Relaxed structures: Y4In3GaO12

In Y4In3GaO12, every Ga atom was replaced by Al or La. Each began in the structure of Y4In3GaO12, and the atoms and the lattice relaxed within its symmetry.

Y4AlIn3O12 (P-1), relaxed in PBEsol (VASP):
{"group": "P-1", "cell": {"a": 5.36, "b": 5.699, "c": 7.998, "alpha": 90.76, "beta": 90.05, "gamma": 90.04}, "sites": [["Al", "1b", 0, 0, 0.5], ["In", "1a", 0, 0, 0], ["In", "1e", 0.5, 0.5, 0], ["In", "1h", 0.5, 0.5, 0.5], ["O", "2i", 0.1299, 0.0566, 0.7311], ["O", "2i", 0.1741, 0.2904, 0.4395], ["O", "2i", 0.1881, 0.3061, 0.0832], ["O", "2i", 0.2906, 0.8209, 0.4447], ["O", "2i", 0.3096, 0.8048, 0.0884], ["O", "2i", 0.3623, 0.5627, 0.748], ["Y", "2i", 0.0239, 0.5705, 0.2638], ["Y", "2i", 0.476, 0.0639, 0.2654]]}

Y4LaIn3O12 (P-1), relaxed in PBEsol (VASP):
{"group": "P-1", "cell": {"a": 5.508, "b": 5.829, "c": 8.467, "alpha": 91.9, "beta": 91.2, "gamma": 90.43}, "sites": [["In", "1a", 0, 0, 0], ["In", "1e", 0.5, 0.5, 0], ["In", "1h", 0.5, 0.5, 0.5], ["La", "1b", 0, 0, 0.5], ["O", "2i", 0.1464, 0.9164, 0.7641], ["O", "2i", 0.1884, 0.6903, 0.0658], ["O", "2i", 0.2154, 0.6904, 0.3965], ["O", "2i", 0.3196, 0.1901, 0.0624], ["O", "2i", 0.3234, 0.2038, 0.3947], ["O", "2i", 0.3343, 0.4145, 0.7502], ["Y", "2i", 0.0331, 0.4399, 0.2299], ["Y", "2i", 0.4797, 0.9365, 0.2304]]}
